Relaxed surfaces of HC2Si2 (P3m1)

Miller indices refer to the conventional cell with roughly a = 3.1 Å, c = 12.2 Å. A slab's termination, or an adsorbate's site, needn't be the most stable one. Unless it was free, the lattice is the bulk crystal's, which may come from another functional.

A (0001) slab (4 C, 2 H and 4 Si atoms), relaxed in r2SCAN+rVV10 with the first 4 atoms held:
10
Lattice="3.0829 0 0 -1.5414 2.6699 0 0 0 24.4213" pbc="T T F"
C 0 1.78 10.433
Si 1.541 0.89 11.049
C 1.541 0.89 12.946
Si 0 0 13.562
H 0 0 6.855
C 0 0 7.956
Si 0 1.78 8.545
C 0 0 15.448
Si 0 1.78 16.064
H 0 1.78 17.556

A (11-20) slab (28 C, 14 H and 28 Si atoms), relaxed in r2SCAN+rVV10 with the first 30 atoms held:
70
Lattice="5.3397 0 0 0 12.3939 0 0 0 22.9687" pbc="T T F"
H 2.67 0.107 9.943
C 2.67 1.208 9.943
Si 4.45 1.783 9.943
C 4.45 3.68 9.943
Si 0.89 4.296 9.943
C 0.89 6.193 9.943
Si 2.67 6.809 9.943
C 2.67 8.707 9.943
Si 4.45 9.31 9.943
H 4.45 10.808 9.943
H 0 0.107 11.484
C 0 1.208 11.484
Si 1.78 1.783 11.484
C 1.78 3.68 11.484
Si 3.56 4.296 11.484
C 3.56 6.193 11.484
Si 0 6.809 11.484
C 0 8.707 11.484
Si 1.78 9.31 11.484
H 1.78 10.808 11.484
H 2.67 0.107 13.026
C 2.67 1.208 13.026
Si 4.45 1.783 13.026
C 4.45 3.68 13.026
Si 0.89 4.296 13.026
C 0.89 6.193 13.026
Si 2.67 6.809 13.026
C 2.67 8.707 13.026
Si 4.45 9.31 13.026
H 4.45 10.808 13.026
H 5.222 9.375 5.642
C 2.702 1.159 6.841
C 2.748 8.652 6.842
Si 4.481 8.931 6.838
H 2.745 0.063 6.893
C 4.466 3.673 6.874
C 0.868 6.2 6.874
Si 4.272 1.9 7.071
Si 0.701 4.412 7.102
Si 2.479 6.913 7.09
Si 1.809 1.751 8.318
Si 1.857 9.309 8.343
H 1.869 10.8 8.346
H 5.325 0.075 8.395
C 0.032 1.172 8.37
C 1.803 3.662 8.378
Si 3.568 4.284 8.353
C 3.572 6.175 8.392
Si 0.006 6.798 8.387
C 0.057 8.735 8.398
H 5.325 0.075 14.574
C 0.032 1.172 14.599
C 1.803 3.662 14.591
Si 3.568 4.284 14.615
C 3.572 6.175 14.577
Si 0.006 6.798 14.581
C 0.057 8.735 14.571
Si 1.857 9.309 14.625
H 1.869 10.8 14.623
Si 1.809 1.751 14.651
Si 4.272 1.9 15.898
Si 0.701 4.412 15.867
Si 2.479 6.913 15.879
H 2.745 0.063 16.075
C 2.702 1.159 16.128
C 4.466 3.673 16.095
C 0.868 6.2 16.095
C 2.748 8.652 16.127
Si 4.481 8.931 16.13
H 5.222 9.375 17.327

A (01-17) slab (28 C, 14 H and 28 Si atoms), relaxed in r2SCAN+rVV10 with the first 35 atoms held:
70
Lattice="3.0829 0 0 -1.5414 22.4252 0 0 0 26.6832" pbc="T T F"
H 0 20.259 10.97
C 0 13.712 11.181
Si 1.541 14.787 11.17
C 0 9.356 11.308
Si 1.541 10.438 11.287
C 0 5 11.435
Si 1.541 6.083 11.413
H 0 17.84 11.397
C 0 0.668 11.528
Si 1.541 1.727 11.541
H 0 0.059 12.445
Si 0 17.013 12.645
C 1.541 15.937 12.656
C 1.541 11.581 12.784
Si 0 12.663 12.762
C 1.541 7.225 12.911
Si 0 8.308 12.889
H 1.541 20.066 12.872
C 1.541 2.893 13.003
Si 0 3.952 13.016
H 1.541 2.284 13.921
C 0 18.162 14.132
Si 1.541 19.238 14.121
Si 1.541 14.888 14.238
C 0 13.806 14.259
H 0 22.291 14.348
C 0 9.45 14.386
Si 1.541 10.533 14.364
C 0 5.118 14.479
Si 1.541 6.177 14.492
H 0 4.509 15.396
C 1.541 20.387 15.608
Si 0 21.463 15.596
C 1.541 16.031 15.735
Si 0 17.113 15.713
C 1.541 2.808 6.896
H 1.541 11.148 6.965
Si 0 3.608 7.071
C 0 5.074 8.22
Si 1.541 10.257 8.16
Si 1.541 1.55 8.267
C 0 9.259 8.289
C 0 0.639 8.503
Si 1.541 6.038 8.482
H 0 13.395 8.452
C 1.541 11.47 9.708
Si 0 12.537 9.672
Si 0 8.262 9.776
C 1.541 2.78 9.927
C 1.541 7.165 9.883
H 1.541 15.64 9.947
Si 1.541 21.963 9.943
Si 0 3.82 9.961
C 0 21.066 10.239
Si 0 12.744 15.821
C 1.541 11.671 15.897
C 1.541 7.339 15.963
Si 0 8.402 15.957
H 1.541 6.732 16.881
C 1.541 0.293 16.98
Si 1.541 14.799 17.082
C 0 9.553 17.442
C 0 13.922 17.45
Si 1.541 10.611 17.464
Si 0 0.818 17.618
H 0 8.935 18.353
H 0 1.795 18.742
C 1.541 11.755 18.948
Si 0 12.843 19.03
H 1.541 11.156 19.869

A (10-13) slab (20 C, 10 H and 20 Si atoms), relaxed in r2SCAN+rVV10 with the first 20 atoms held:
50
Lattice="3.0829 0 0 1.5414 14.7568 0 0 0 24.7606" pbc="T T F"
Si 3.083 8.786 10.36
Si 3.083 5.719 10.498
Si 3.083 2.642 10.629
Si 1.541 14.322 10.759
H 3.083 10.044 11.173
H 1.541 11.948 11.345
C 3.083 7.312 11.528
C 3.083 4.235 11.658
C 3.083 1.158 11.789
C 1.541 12.873 11.942
Si 1.541 7.336 12.603
Si 1.541 4.27 12.74
Si 1.541 1.193 12.871
Si 3.083 12.873 13.002
H 1.541 8.595 13.416
H 3.083 10.499 13.587
C 1.541 5.863 13.77
C 1.541 2.786 13.901
C 3.083 14.466 14.031
C 3.083 11.424 14.185
H 3.083 1.371 6.491
C 3.083 8.896 7.033
C 3.083 7.553 7.336
C 3.083 1.728 7.526
C 3.083 3.313 7.598
Si 1.541 9.691 7.654
H 1.541 11.18 7.7
Si 1.541 7.097 8.249
Si 1.541 3.939 8.376
Si 1.541 1.172 8.508
H 3.083 13.424 9.043
C 1.541 5.609 9.347
C 1.541 8.73 9.316
C 3.083 14.357 9.628
C 1.541 2.584 9.686
Si 3.083 2.815 14.944
Si 3.083 5.849 14.894
Si 1.541 14.563 15.038
Si 1.541 11.522 15.303
H 3.083 7.099 15.719
C 3.083 1.335 16.047
C 3.083 4.325 16.078
C 1.541 13.183 16.221
H 1.541 9.339 16.692
C 1.541 10.419 16.875
Si 1.541 1.409 17.12
Si 1.541 3.983 17.13
Si 3.083 13.417 17.283
Si 3.083 11.03 17.768
H 1.541 4.74 18.411
